Relaxed point defects in AlTi3N4 (Pm-3m)

Each is one defect in a periodic cell, named by the atoms that it adds and removes. Nearby atoms may have rearranged, and its site needn't be the most stable one. Unless it was free, the lattice is the bulk crystal's, which may come from another functional.

Be in place of one N atom (Al9BeN35Ti27), relaxed in r2SCAN:
72
Lattice="0 -4.2012 -8.4024 -8.4024 0 4.2012 -4.2012 8.4024 0" pbc="T T T"
Ti -4.225 -2.102 -6.308
N -2.13 -2.105 -6.303
N -4.204 0 -6.303
Ti -2.107 -0.024 -6.3
N -6.305 2.104 -6.299
Ti -4.203 2.098 -6.297
Ti -6.306 4.208 -6.309
N -4.214 4.187 -6.301
Ti -6.305 -2.097 -4.258
Al -8.389 -4.192 -4.192
N -8.417 -2.101 -4.214
N -4.191 -2.101 -4.215
Ti -2.101 -2.101 -4.201
Al -8.393 -0.009 -4.188
N -6.302 0.013 -4.215
Al -4.21 -0.014 -4.192
N -2.101 0 -4.199
Ti -10.501 2.094 -4.177
N -8.4 2.1 -4.202
Ti -6.294 2.105 -4.194
N -4.201 2.101 -4.201
Ti -2.108 2.096 -4.208
N -10.503 4.188 -4.211
Al -8.412 4.211 -4.192
N -6.301 4.201 -4.204
Al -4.192 4.215 -4.211
N -4.211 6.302 -4.188
Ti -8.459 -2.104 -2.104
Be -6.302 -2.101 -2.101
N -8.416 0.01 -2.1
N -4.188 0.014 -2.101
Ti -2.096 -0.007 -2.093
Ti -6.299 0.057 -2.104
N -10.504 2.071 -2.096
Ti -8.402 2.101 -2.101
N -6.301 2.13 -2.105
Ti -4.199 2.103 -2.106
N -2.097 2.097 -2.104
Ti -10.506 4.144 -2.098
N -8.389 4.191 -2.101
Ti -6.295 4.225 -2.102
N -4.198 4.201 -2.099
Ti -8.346 6.305 -2.097
N -6.272 6.307 -2.099
Ti -4.177 6.303 -2.094
Al -8.393 -0.009 -0.009
N -6.302 0.013 0.01
Al -4.215 -0.009 -0.009
N -2.101 0 0
N -8.405 2.101 0
Ti -6.303 2.107 -0.024
N -4.201 2.102 -0.003
Ti -2.103 2.096 -0.002
N -10.503 4.188 0.014
Al -8.412 4.21 -0.014
N -6.3 4.204 0
Al -4.201 4.201 0
N -2.102 4.198 0
N -8.388 6.302 0.013
Ti -6.299 6.307 0.002
N -4.202 6.3 0.003
Ti -10.5 6.299 0.057
N -8.403 0.002 2.101
Ti -6.302 0 2.101
Ti -8.395 2.108 2.096
N -6.307 2.102 2.071
Ti -10.498 4.199 2.103
N -8.402 4.201 2.101
Ti -6.307 4.203 2.098
N -10.498 6.301 2.13
Ti -8.409 6.294 2.105
N -8.402 8.4 2.1
